Relaxed point defects in AlTaO4 (Pbcn)

Each is one defect in a periodic cell, named by the atoms that it adds and removes. Nearby atoms may have rearranged, and its site needn't be the most stable one. Unless it was free, the lattice is the bulk crystal's, which may come from another functional.

One interstitial Ag atom (AgAl16O64Ta16, charge +1), loosely relaxed in r2SCAN:
97
Lattice="0 0 -9.5181 8.9454 0 -4.7591 0 -11.2861 0" pbc="T T T"
O 7.931 -9.185 -12.364
O 7.76 -6.285 -12.257
O 7.715 -3.539 -12.284
O 7.92 -0.65 -12.293
O 5.51 -10.673 -11.502
O 5.727 -7.734 -11.547
O 5.676 -5.011 -11.537
O 5.479 -2.128 -11.508
Ta 6.719 -9.341 -10.863
Al 6.721 -6.367 -10.708
Ta 4.476 -3.758 -10.727
Ta 8.941 -3.753 -10.713
Al 4.442 -0.762 -10.708
O 8.053 -10.585 -10.028
O 3.363 -10.679 -9.898
O 7.699 -7.791 -9.882
O 3.213 -7.709 -9.907
O 3.276 -4.991 -9.876
O 7.758 -5.019 -9.877
O 3.433 -2.147 -9.921
O 7.931 -2.1 -9.922
O 5.263 -9.084 -9.289
O 1.189 -6.26 -9.161
O 5.671 -6.279 -9.165
O 1.043 -0.664 -9.157
O 0.999 -9.163 -9.146
O 1.213 -3.552 -9.118
O 5.706 -3.558 -9.13
O 5.408 -0.759 -9.135
Al 0.024 -10.569 -8.359
Al 4.209 -10.567 -8.308
Ag 6.7 -10.342 -8.34
Ta 0.039 -7.506 -8.319
Ta 4.466 -7.509 -8.345
Al 2.246 -4.91 -8.318
Al 6.71 -4.936 -8.33
Ta 6.71 -1.992 -8.328
Ta 2.223 -1.939 -8.345
O 3.399 -9.138 -7.537
O 3.256 -6.277 -7.5
O 7.749 -6.281 -7.495
O 7.716 -3.558 -7.531
O 3.256 -3.534 -7.526
O 3.378 -0.668 -7.459
O 8.011 -0.749 -7.527
O 8.152 -9.095 -7.378
O 1.074 -10.635 -6.818
O 5.721 -7.792 -6.778
O 1.194 -4.997 -6.774
O 5.662 -5.019 -6.784
O 1.008 -2.134 -6.762
O 1.202 -7.745 -6.74
O 5.49 -2.1 -6.737
O 5.37 -10.588 -6.632
Al 2.237 -6.364 -5.951
Al 6.7 -6.368 -5.953
Al 0.029 -0.753 -5.987
Ta 2.237 -9.399 -5.949
Ta 4.48 -3.753 -5.946
Ta 8.943 -3.758 -5.932
Al 4.446 -0.755 -5.912
Ta 6.701 -9.344 -5.799
O 7.91 -10.671 -5.156
O 3.272 -7.745 -5.161
O 7.941 -2.128 -5.154
O 3.401 -10.635 -5.084
O 7.694 -7.735 -5.116
O 3.28 -4.998 -5.127
O 7.744 -5.011 -5.124
O 3.466 -2.135 -5.138
O 1.076 -9.14 -4.362
O 1.218 -6.278 -4.401
O 5.66 -6.285 -4.404
O 1.218 -3.534 -4.374
O 5.704 -3.54 -4.376
O 1.097 -0.667 -4.44
O 5.5 -0.651 -4.367
O 5.49 -9.185 -4.297
Al 0.255 -10.568 -3.588
Ta 0.009 -7.511 -3.556
Ta 4.436 -7.506 -3.583
Al 2.229 -4.909 -3.583
Al 6.71 -4.917 -3.571
Ta 2.252 -1.938 -3.556
Ta 6.71 -1.905 -3.57
Al 4.451 -10.569 -3.542
O 3.477 -9.163 -2.754
O 3.261 -3.552 -2.782
O 3.285 -6.261 -2.74
O 3.431 -0.663 -2.744
O 1.112 -10.678 -2.001
O 1.258 -7.711 -1.993
O 1.198 -4.991 -2.025
O 1.04 -2.146 -1.98
Ta 2.238 -9.333 -1.192
Al 2.237 -6.337 -1.191
Al 0.031 -0.76 -1.193

One interstitial Ag atom (AgAl16O64Ta16, charge +3, atomic moments summing to 1.9 μB), loosely relaxed in r2SCAN:
97
Lattice="0 0 -9.5181 8.9454 0 -4.7591 0 -11.2861 0" pbc="T T T"
O 7.934 -9.184 -12.381
O 7.756 -6.299 -12.263
O 7.718 -3.534 -12.286
O 7.906 -0.631 -12.275
O 5.506 -10.661 -11.497
O 5.702 -7.737 -11.518
O 5.673 -5.009 -11.538
O 5.481 -2.117 -11.502
Ta 6.702 -9.291 -10.943
Ta 4.454 -3.755 -10.763
Al 6.719 -6.352 -10.712
Ta 8.943 -3.761 -10.729
Al 4.442 -0.752 -10.716
O 3.367 -10.674 -9.907
O 8.007 -10.546 -9.941
O 7.699 -7.802 -9.893
O 3.26 -7.736 -9.901
O 3.286 -4.991 -9.881
O 7.759 -5.024 -9.876
O 3.47 -2.129 -9.897
O 7.922 -2.093 -9.916
O 5.366 -9.203 -9.185
O 1.216 -6.259 -9.163
O 5.674 -6.305 -9.167
O 1.008 -9.156 -9.137
O 5.7 -3.585 -9.131
O 1.228 -3.542 -9.121
O 1.048 -0.658 -9.149
O 5.43 -0.719 -9.1
Al 0.033 -10.575 -8.358
Al 4.159 -10.545 -8.309
Ag 6.709 -10.535 -8.328
Ta 0.081 -7.487 -8.303
Ta 4.461 -7.492 -8.314
Al 6.711 -4.981 -8.33
Al 2.268 -4.893 -8.323
Ta 6.708 -2.128 -8.332
Ta 2.227 -1.93 -8.324
O 7.992 -0.717 -7.562
O 8.053 -9.201 -7.473
O 3.378 -9.118 -7.541
O 3.275 -6.27 -7.492
O 7.747 -6.306 -7.492
O 7.719 -3.583 -7.53
O 3.263 -3.525 -7.519
O 3.374 -0.644 -7.447
O 1.032 -10.624 -6.782
O 5.722 -7.802 -6.767
O 1.2 -5.001 -6.786
O 5.662 -5.024 -6.784
O 1.002 -2.13 -6.76
O 5.413 -10.547 -6.715
O 1.205 -7.738 -6.732
O 5.497 -2.093 -6.745
Ta 2.237 -9.403 -5.95
Al 2.237 -6.351 -5.951
Al 0.008 -0.76 -5.978
Al 6.701 -6.352 -5.948
Ta 4.476 -3.761 -5.933
Al 4.466 -0.76 -5.924
Ta 6.717 -9.289 -5.719
O 7.914 -10.66 -5.163
O 3.269 -7.737 -5.167
O 7.937 -2.115 -5.158
O 3.442 -10.624 -5.118
O 7.719 -7.736 -5.14
O 3.274 -5.001 -5.115
O 7.748 -5.009 -5.122
O 3.471 -2.13 -5.142
O 1.1 -0.644 -4.456
O 1.097 -9.118 -4.358
O 1.2 -6.271 -4.408
O 5.664 -6.299 -4.396
O 1.212 -3.525 -4.381
O 5.701 -3.535 -4.373
O 5.513 -0.631 -4.385
O 5.487 -9.185 -4.278
Al 0.312 -10.547 -3.592
Ta 0.012 -7.494 -3.589
Ta 4.394 -7.489 -3.599
Al 2.205 -4.895 -3.579
Al 6.71 -4.914 -3.572
Ta 2.245 -1.928 -3.58
Ta 6.709 -1.897 -3.573
Al 4.44 -10.576 -3.544
O 3.468 -9.156 -2.763
O 3.244 -3.541 -2.782
O 3.425 -0.659 -2.752
O 3.26 -6.259 -2.737
O 1.107 -10.673 -1.994
O 1.216 -7.737 -1.998
O 1.188 -4.991 -2.02
O 1.003 -2.128 -2.005
Ta 2.236 -9.335 -1.192
Al 2.237 -6.343 -1.192
Al 0.031 -0.751 -1.186
Ta 0.018 -3.754 -1.142

One interstitial Ag atom (AgAl16O64Ta16, charge -1), loosely relaxed in r2SCAN:
97
Lattice="0 0 -9.5181 8.9454 0 -4.7591 0 -11.2861 0" pbc="T T T"
Ta 8.917 -7.554 -13.057
Ta 6.705 -1.876 -13.042
O 7.942 -9.182 -12.33
O 7.739 -6.24 -12.291
O 7.756 -3.506 -12.315
O 7.93 -0.636 -12.248
O 5.641 -4.868 -11.764
O 5.744 -7.715 -11.581
O 5.533 -10.666 -11.535
O 5.506 -2.139 -11.513
Al 6.541 -6.156 -10.867
Ta 2.257 -9.443 -10.703
Ta 6.711 -9.365 -10.683
Al 4.5 -0.778 -10.725
Ta 4.518 -3.866 -10.558
O 8.193 -7.918 -10.011
O 3.377 -10.743 -9.884
O 7.93 -10.638 -9.854
O 3.238 -7.745 -9.933
O 7.74 -4.971 -9.926
O 3.088 -4.947 -9.908
O 3.473 -2.155 -9.904
O 7.966 -2.085 -9.895
O 5.371 -5.648 -9.48
O 5.365 -9.441 -9.183
O 5.499 -0.689 -9.162
O 1.039 -9.175 -9.136
O 1.164 -6.301 -9.144
O 1.176 -3.507 -9.103
O 5.745 -3.343 -9.116
O 1.041 -0.637 -9.134
Ag 6.541 -7.523 -8.821
Al 6.685 -4.79 -8.386
Ta 2.242 -1.909 -8.358
Al 4.438 -10.666 -8.314
Al 0.009 -10.546 -8.32
Ta 4.167 -7.639 -8.275
Al 2.172 -4.893 -8.322
Ta 6.734 -1.822 -8.293
O 3.419 -9.29 -7.521
O 7.978 -9.167 -7.494
O 3.26 -6.164 -7.467
O 7.816 -6.249 -7.511
O 3.246 -3.52 -7.54
O 7.74 -3.49 -7.549
O 3.428 -0.687 -7.468
O 7.943 -0.591 -7.47
O 5.52 -10.668 -6.764
O 1.042 -10.623 -6.754
O 1.294 -7.764 -6.772
O 1.181 -4.984 -6.757
O 5.699 -4.995 -6.817
O 5.676 -7.783 -6.673
O 1.03 -2.093 -6.742
O 5.501 -2.088 -6.749
Al 6.732 -6.377 -5.969
Al 2.25 -6.34 -5.953
Ta 4.496 -3.744 -5.981
Ta 2.233 -9.404 -5.891
Ta 6.705 -9.4 -5.936
Ta 0.014 -3.696 -5.947
Al 0.021 -0.709 -5.927
Al 4.484 -0.739 -5.917
O 3.265 -7.744 -5.177
O 7.766 -4.99 -5.173
O 7.941 -2.099 -5.155
O 3.461 -10.648 -5.109
O 7.921 -10.642 -5.105
O 7.737 -7.746 -5.145
O 3.313 -4.973 -5.111
O 3.481 -2.12 -5.146
O 5.739 -3.48 -4.454
O 5.487 -9.174 -4.356
O 5.68 -6.261 -4.436
O 1.281 -6.229 -4.389
O 1.246 -3.525 -4.371
O 1.069 -0.654 -4.374
O 5.528 -0.636 -4.388
O 1.151 -9.235 -4.252
Al 6.745 -4.846 -3.673
Ta 0.2 -7.531 -3.571
Ta 4.495 -7.516 -3.599
Al 0.024 -10.56 -3.547
Al 4.503 -10.545 -3.545
Al 2.299 -4.871 -3.543
Ta 2.288 -1.921 -3.545
O 3.492 -9.162 -2.742
O 3.295 -6.279 -2.721
O 3.259 -3.514 -2.732
O 3.456 -0.64 -2.746
O 1.059 -10.662 -1.993
O 1.275 -7.767 -1.961
O 1.171 -4.996 -2.044
O 1.021 -2.093 -1.975
Al 2.2 -6.356 -1.186
Ta 0.008 -3.709 -1.215
Al 0.002 -0.725 -1.16

One interstitial Ag atom (AgAl16O64Ta16, atomic moments summing to 0.8 μB), loosely relaxed in r2SCAN:
97
Lattice="0 0 -9.5181 8.9454 0 -4.7591 0 -11.2861 0" pbc="T T T"
O 7.942 -9.184 -12.367
O 7.756 -6.277 -12.253
O 7.714 -3.539 -12.286
O 7.924 -0.653 -12.293
O 5.502 -10.685 -11.51
O 5.722 -7.72 -11.536
O 5.676 -5.01 -11.538
O 5.478 -2.129 -11.501
Ta 6.713 -9.343 -10.853
Ta 2.236 -9.332 -10.706
Al 6.72 -6.367 -10.705
Ta 4.479 -3.757 -10.722
Ta 8.941 -3.753 -10.71
Al 4.446 -0.756 -10.706
O 8.057 -10.603 -10.022
O 3.362 -10.684 -9.891
O 7.705 -7.779 -9.879
O 3.207 -7.707 -9.911
O 3.274 -4.991 -9.878
O 7.754 -5.012 -9.875
O 3.434 -2.143 -9.923
O 7.933 -2.099 -9.928
O 5.25 -9.079 -9.293
O 1.188 -6.265 -9.161
O 5.67 -6.269 -9.164
O 1.042 -0.666 -9.158
O 1.002 -9.168 -9.148
O 1.212 -3.555 -9.117
O 5.702 -3.554 -9.125
O 5.413 -0.748 -9.132
Al 0.022 -10.567 -8.359
Ta 4.468 -7.51 -8.352
Ta 2.221 -1.943 -8.35
Al 4.216 -10.572 -8.303
Ag 6.705 -10.299 -8.332
Ta 0.028 -7.515 -8.317
Al 2.243 -4.917 -8.32
Al 6.709 -4.933 -8.328
Ta 6.712 -1.982 -8.334
O 3.398 -9.142 -7.54
O 3.253 -6.267 -7.496
O 7.751 -6.272 -7.496
O 7.714 -3.553 -7.53
O 3.252 -3.534 -7.53
O 3.375 -0.673 -7.459
O 8.006 -0.743 -7.527
O 8.171 -9.085 -7.375
O 1.078 -10.637 -6.819
O 5.722 -7.79 -6.784
O 1.194 -4.997 -6.775
O 5.666 -5.019 -6.782
O 1.008 -2.135 -6.758
O 1.208 -7.747 -6.735
O 5.485 -2.109 -6.735
O 5.363 -10.606 -6.639
Ta 2.238 -9.392 -5.95
Al 2.238 -6.364 -5.95
Al 6.701 -6.371 -5.956
Al 0.031 -0.752 -5.989
Ta 4.479 -3.753 -5.948
Ta 8.941 -3.757 -5.935
Al 4.444 -0.756 -5.915
Ta 6.701 -9.34 -5.806
O 7.916 -10.679 -5.152
O 3.269 -7.744 -5.162
O 7.94 -2.129 -5.155
O 3.397 -10.638 -5.082
O 7.702 -7.73 -5.122
O 3.281 -4.996 -5.124
O 7.743 -5.011 -5.125
O 3.463 -2.135 -5.142
O 1.078 -9.144 -4.361
O 1.219 -6.269 -4.402
O 5.664 -6.286 -4.407
O 1.219 -3.536 -4.371
O 5.703 -3.543 -4.375
O 1.097 -0.672 -4.44
O 5.494 -0.658 -4.369
O 5.479 -9.192 -4.296
Al 0.253 -10.572 -3.594
Ta 0.007 -7.514 -3.559
Ta 4.447 -7.521 -3.579
Al 2.231 -4.915 -3.58
Al 6.71 -4.921 -3.571
Ta 2.253 -1.941 -3.555
Ta 6.71 -1.902 -3.571
Al 4.451 -10.572 -3.542
O 3.477 -9.167 -2.754
O 3.257 -3.552 -2.781
O 3.286 -6.264 -2.743
O 3.432 -0.667 -2.743
O 1.115 -10.685 -2.009
O 1.268 -7.713 -1.996
O 1.201 -4.992 -2.025
O 1.037 -2.145 -1.977
Al 2.236 -6.339 -1.193
Al 0.028 -0.754 -1.194

One interstitial Ag atom (AgAl16O64Ta16, charge +2, atomic moments summing to 0.9 μB), loosely relaxed in r2SCAN:
97
Lattice="0 0 -9.5181 8.9454 0 -4.7591 0 -11.2861 0" pbc="T T T"
Ta 6.709 -1.9 -13.086
O 7.918 -9.183 -12.362
O 7.754 -6.292 -12.264
O 7.718 -3.537 -12.284
O 7.911 -0.64 -12.276
O 5.505 -10.663 -11.501
O 5.708 -7.726 -11.54
O 5.673 -5.006 -11.541
O 5.481 -2.118 -11.508
Ta 6.679 -9.292 -10.895
Ta 2.241 -9.325 -10.702
Al 6.718 -6.348 -10.715
Ta 4.472 -3.755 -10.726
Ta 8.943 -3.755 -10.721
Al 4.445 -0.755 -10.712
O 8.024 -10.554 -9.97
O 3.361 -10.677 -9.907
O 7.692 -7.791 -9.89
O 3.207 -7.711 -9.913
O 3.277 -4.99 -9.882
O 7.76 -5.021 -9.878
O 3.46 -2.132 -9.904
O 7.931 -2.093 -9.92
O 5.271 -9.1 -9.252
O 1.188 -6.256 -9.161
O 5.671 -6.283 -9.173
O 0.995 -9.161 -9.135
O 5.711 -3.567 -9.128
O 1.227 -3.549 -9.109
O 1.048 -0.659 -9.14
O 5.428 -0.728 -9.118
Al 0.019 -10.571 -8.35
Ag 6.712 -10.52 -8.376
Al 4.183 -10.528 -8.318
Ta 0.059 -7.501 -8.303
Ta 4.473 -7.505 -8.34
Al 6.708 -4.956 -8.332
Al 2.262 -4.905 -8.317
Ta 6.752 -2.06 -8.299
Ta 2.235 -1.929 -8.326
O 8.055 -9.19 -7.467
O 3.37 -9.12 -7.536
O 3.257 -6.276 -7.5
O 7.744 -6.301 -7.498
O 7.725 -3.583 -7.527
O 3.262 -3.527 -7.521
O 8.047 -0.805 -7.51
O 3.383 -0.641 -7.458
O 1.041 -10.628 -6.789
O 5.717 -7.791 -6.774
O 1.196 -4.998 -6.779
O 5.662 -5.018 -6.784
O 1.011 -2.128 -6.758
O 5.416 -10.548 -6.724
O 1.194 -7.741 -6.731
O 5.496 -2.094 -6.74
Al 2.237 -6.356 -5.956
Al 6.697 -6.358 -5.954
Al 0.021 -0.757 -5.977
Ta 2.234 -9.402 -5.948
Ta 4.476 -3.756 -5.935
Al 4.467 -0.75 -5.929
Ta 6.716 -9.31 -5.756
O 7.913 -10.666 -5.16
O 3.264 -7.741 -5.166
O 3.435 -10.626 -5.115
O 7.708 -7.742 -5.141
O 3.276 -5.002 -5.12
O 7.745 -5.012 -5.124
O 3.475 -2.126 -5.143
O 7.951 -2.131 -5.143
O 1.086 -9.133 -4.354
O 1.203 -6.277 -4.407
O 5.66 -6.293 -4.402
O 1.217 -3.528 -4.377
O 5.705 -3.535 -4.376
O 1.104 -0.656 -4.443
O 5.516 -0.632 -4.388
O 5.484 -9.185 -4.297
Al 0.292 -10.566 -3.576
Ta 0.009 -7.503 -3.583
Ta 4.406 -7.494 -3.598
Al 2.217 -4.9 -3.579
Al 6.709 -4.914 -3.574
Ta 2.257 -1.942 -3.559
Al 4.445 -10.572 -3.547
O 3.469 -9.159 -2.761
O 3.264 -3.551 -2.782
O 3.434 -0.657 -2.752
O 3.259 -6.268 -2.741
O 1.11 -10.673 -1.987
O 1.207 -7.735 -2
O 1.19 -4.995 -2.025
O 1.062 -2.157 -1.968
Al 2.221 -6.34 -1.193
Al 0.051 -0.769 -1.179
Ta 0.021 -3.758 -1.142

One interstitial C atom (Al16CO64Ta16, charge +2), loosely relaxed in r2SCAN:
97
Lattice="0 0 -9.5181 8.9454 0 -4.7591 0 -11.2861 0" pbc="T T T"
Al 6.71 -4.923 -13.082
O 8.038 -9.185 -12.365
O 7.712 -3.55 -12.281
O 7.93 -0.628 -12.339
O 7.734 -6.348 -12.225
O 5.458 -10.74 -11.558
O 5.714 -7.845 -11.498
O 5.646 -5.033 -11.544
O 5.492 -2.124 -11.505
Ta 6.816 -9.598 -10.943
Ta 2.266 -9.433 -10.691
Al 6.614 -6.393 -10.708
Al 2.272 -6.333 -10.664
Ta 8.91 -3.778 -10.687
Ta 4.49 -3.743 -10.698
Al 4.475 -0.763 -10.688
O 8.02 -10.805 -10.025
O 3.272 -7.748 -9.877
O 7.735 -5.071 -9.887
O 3.282 -4.983 -9.855
O 3.484 -2.113 -9.896
O 7.951 -2.148 -9.926
O 3.49 -10.606 -9.847
O 7.519 -7.773 -9.671
O 1.054 -9.148 -9.154
O 1.077 -0.622 -9.227
O 1.213 -6.258 -9.149
O 5.611 -6.254 -9.138
O 1.224 -3.51 -9.147
O 5.719 -3.531 -9.136
O 5.54 -0.592 -9.142
O 5.547 -9.03 -8.957
C 6.928 -8.935 -9.029
Al 0.076 -10.568 -8.398
Al 4.458 -10.572 -8.271
Ta 0.036 -7.506 -8.339
Ta 4.391 -7.424 -8.267
Al 2.209 -4.853 -8.315
Al 6.714 -4.916 -8.322
Ta 2.244 -1.893 -8.341
Ta 6.717 -1.898 -8.343
O 7.668 -9.197 -7.869
O 7.924 -0.635 -7.555
O 3.458 -9.148 -7.524
O 7.763 -6.304 -7.493
O 3.237 -6.206 -7.454
O 3.251 -3.512 -7.528
O 7.726 -3.542 -7.533
O 3.44 -0.647 -7.495
O 1.108 -10.653 -6.83
O 5.499 -10.625 -6.75
O 1.178 -4.995 -6.771
O 5.674 -5.018 -6.771
O 1.023 -2.156 -6.794
O 5.498 -2.112 -6.764
O 5.678 -7.758 -6.718
O 1.218 -7.729 -6.739
Ta 2.243 -9.388 -5.971
Ta 4.477 -3.746 -5.955
Ta 8.936 -3.742 -5.953
Al 0.066 -0.81 -6.028
Al 8.935 -0.728 -5.996
Al 6.712 -6.375 -5.943
Al 2.236 -6.341 -5.935
Al 4.473 -0.756 -5.943
Ta 6.597 -9.376 -5.804
O 7.925 -10.604 -5.192
O 7.738 -7.787 -5.195
O 7.932 -2.104 -5.169
O 3.418 -10.632 -5.119
O 3.247 -7.745 -5.12
O 3.286 -4.995 -5.102
O 7.761 -5.021 -5.11
O 3.477 -2.124 -5.144
O 0.947 -9.113 -4.383
O 5.68 -6.322 -4.376
O 1.206 -6.245 -4.397
O 1.224 -3.542 -4.368
O 5.708 -3.543 -4.38
O 1.098 -0.667 -4.449
O 5.5 -0.655 -4.394
O 5.477 -9.225 -4.297
Al 0.041 -10.629 -3.687
Al 4.399 -10.605 -3.553
Ta 2.238 -1.922 -3.573
Ta 6.707 -1.912 -3.585
Ta 4.45 -7.519 -3.528
Ta 0.163 -7.449 -3.47
Al 2.266 -4.865 -3.547
O 3.44 -9.169 -2.759
O 3.263 -3.527 -2.753
O 3.27 -6.278 -2.716
O 3.388 -0.648 -2.707
O 0.99 -10.557 -2.077
O 1.2 -5.011 -2.016
O 1.002 -2.107 -2.011
O 1.23 -7.736 -1.948

One interstitial C atom (Al16CO64Ta16, charge +4), loosely relaxed in r2SCAN:
97
Lattice="0 0 -9.5181 8.9454 0 -4.7591 0 -11.2861 0" pbc="T T T"
O 7.991 -9.188 -12.459
O 7.697 -3.542 -12.289
O 7.871 -0.557 -12.299
O 7.738 -6.364 -12.235
O 5.424 -10.747 -11.581
O 5.63 -5.026 -11.577
O 5.771 -7.873 -11.458
O 5.478 -2.118 -11.518
Ta 6.753 -9.58 -11.151
Al 6.589 -6.337 -10.756
Al 8.934 -0.762 -10.772
Ta 2.282 -9.454 -10.665
Al 2.326 -6.318 -10.655
Ta 8.901 -3.758 -10.703
Ta 4.49 -3.721 -10.703
Al 4.451 -0.791 -10.685
O 7.902 -10.589 -9.96
O 3.316 -7.765 -9.862
O 7.741 -5.106 -9.909
O 3.466 -2.123 -9.891
O 7.926 -2.11 -9.934
O 3.533 -10.604 -9.834
O 3.308 -4.982 -9.848
O 7.582 -8.005 -9.592
O 5.667 -6.349 -9.154
O 1.239 -6.239 -9.158
O 1.218 -3.504 -9.158
O 1.078 -0.613 -9.23
O 1.068 -9.14 -9.139
O 5.725 -3.555 -9.148
O 5.524 -0.637 -9.143
O 5.798 -9.198 -9.036
C 6.982 -8.781 -8.733
Al 0.086 -10.579 -8.416
Ta 0.05 -7.471 -8.39
Al 6.725 -4.937 -8.339
Al 2.212 -4.823 -8.33
Ta 2.217 -1.901 -8.329
Ta 6.718 -1.913 -8.329
Al 4.459 -10.657 -8.248
Ta 4.366 -7.428 -8.239
O 7.686 -9.133 -7.703
O 7.918 -0.602 -7.572
O 3.51 -9.161 -7.55
O 7.781 -6.347 -7.521
O 3.249 -6.194 -7.473
O 7.727 -3.557 -7.543
O 3.243 -3.503 -7.524
O 3.414 -0.654 -7.47
O 1.049 -10.621 -6.81
O 1.215 -7.728 -6.755
O 5.675 -5.052 -6.79
O 1.175 -4.981 -6.786
O 0.973 -2.121 -6.801
O 5.494 -2.114 -6.757
O 5.503 -10.628 -6.737
O 5.681 -7.808 -6.74
Ta 2.224 -9.379 -6.001
Al 6.721 -6.393 -5.962
Al 2.224 -6.308 -5.953
Ta 4.489 -3.752 -5.976
Ta 8.944 -3.75 -5.968
Al 8.93 -0.739 -6.004
Al 4.457 -0.775 -5.93
Ta 6.578 -9.418 -5.72
O 7.924 -10.626 -5.187
O 7.733 -7.807 -5.205
O 7.928 -2.099 -5.162
O 3.39 -10.616 -5.133
O 3.251 -7.731 -5.142
O 3.295 -4.994 -5.112
O 7.767 -5.041 -5.126
O 3.462 -2.131 -5.143
O 1.057 -0.646 -4.479
O 5.683 -6.349 -4.387
O 1.234 -6.219 -4.406
O 1.209 -3.534 -4.382
O 5.708 -3.537 -4.396
O 5.475 -0.641 -4.386
O 0.974 -9.097 -4.344
O 5.456 -9.236 -4.227
Al 0.092 -10.637 -3.672
Al 4.322 -10.618 -3.56
Ta 4.408 -7.51 -3.577
Al 6.707 -4.915 -3.593
Al 2.28 -4.84 -3.557
Ta 2.218 -1.927 -3.596
Ta 6.693 -1.912 -3.603
Ta 0.281 -7.413 -3.415
O 3.247 -3.504 -2.759
O 3.431 -9.151 -2.746
O 3.29 -6.272 -2.716
O 3.348 -0.642 -2.698
O 0.996 -10.549 -2.065
O 1.206 -5.031 -2.027
O 0.98 -2.11 -2.027
O 1.284 -7.726 -1.889

One interstitial C atom (Al16CO64Ta16), loosely relaxed in r2SCAN:
97
Lattice="0 0 -9.5181 8.9454 0 -4.7591 0 -11.2861 0" pbc="T T T"
O 7.943 -9.18 -12.252
O 7.739 -6.237 -12.339
O 7.722 -3.519 -12.31
O 7.88 -0.627 -12.233
O 5.387 -10.786 -11.561
O 5.642 -4.965 -11.597
O 5.787 -7.783 -11.48
O 5.464 -2.143 -11.513
Ta 6.641 -9.558 -10.836
Al 6.641 -6.256 -10.815
Ta 2.235 -9.43 -10.677
Al 2.298 -6.393 -10.675
Ta 4.459 -3.74 -10.698
Al 4.406 -0.789 -10.707
Al 8.934 -0.741 -10.691
O 8.145 -7.11 -10.062
O 3.408 -10.69 -9.853
O 7.878 -10.7 -9.867
O 3.276 -7.782 -9.878
O 3.295 -5.02 -9.861
O 7.676 -4.864 -9.906
O 3.43 -2.142 -9.91
O 7.931 -2.117 -9.903
C 7.763 -8.231 -9.604
O 5.455 -9.222 -9.162
O 5.726 -6.333 -9.191
O 5.493 -0.679 -9.164
O 1.003 -9.189 -9.104
O 1.217 -6.292 -9.14
O 1.222 -3.554 -9.121
O 5.661 -3.54 -9.115
O 1.033 -0.665 -9.14
Al 0.011 -10.571 -8.317
Al 4.478 -10.582 -8.328
Al 8.936 -10.552 -8.311
Ta 4.499 -7.578 -8.335
Ta 0.005 -7.522 -8.343
Al 2.248 -4.93 -8.312
Al 6.701 -4.915 -8.328
Ta 2.221 -1.917 -8.313
Ta 6.713 -1.904 -8.332
O 3.474 -9.194 -7.521
O 3.303 -6.31 -7.5
O 7.739 -6.287 -7.493
O 3.24 -3.543 -7.526
O 7.713 -3.54 -7.524
O 3.426 -0.667 -7.504
O 7.898 -0.661 -7.488
O 8.008 -9.249 -7.339
O 1.033 -10.654 -6.759
O 5.509 -10.666 -6.768
O 1.25 -7.762 -6.753
O 1.205 -5.023 -6.761
O 5.66 -5.026 -6.787
O 5.481 -2.117 -6.755
O 5.715 -7.794 -6.742
O 1.004 -2.104 -6.741
Ta 2.226 -9.389 -5.958
Al 6.698 -6.399 -5.95
Ta 0.002 -3.744 -5.968
Ta 4.484 -3.749 -5.968
Al 4.461 -0.749 -5.956
Ta 6.726 -9.435 -5.938
Al 2.268 -6.375 -5.933
Al 8.935 -0.754 -5.936
O 7.74 -5.006 -5.157
O 3.442 -2.126 -5.162
O 3.414 -10.661 -5.134
O 7.891 -10.695 -5.066
O 3.288 -7.776 -5.141
O 7.715 -7.766 -5.116
O 3.317 -4.995 -5.121
O 7.932 -2.13 -5.133
O 1.038 -9.175 -4.352
O 5.663 -6.3 -4.399
O 1.222 -3.561 -4.374
O 5.698 -3.52 -4.395
O 5.479 -0.675 -4.4
O 1.022 -0.644 -4.383
O 5.482 -9.221 -4.303
O 1.341 -6.278 -4.342
Al 4.399 -10.602 -3.581
Ta 4.491 -7.578 -3.581
Al 2.289 -4.93 -3.554
Al 6.706 -4.881 -3.627
Ta 2.202 -1.933 -3.602
Ta 6.7 -1.893 -3.574
Ta 0.108 -7.483 -3.434
O 3.239 -3.543 -2.761
O 3.451 -9.194 -2.741
O 3.344 -6.318 -2.698
O 3.368 -0.692 -2.748
O 1.054 -10.676 -1.993
O 1.22 -5.034 -1.999
O 0.992 -2.136 -1.989
O 1.279 -7.767 -1.882
Ta 0.016 -3.763 -1.204
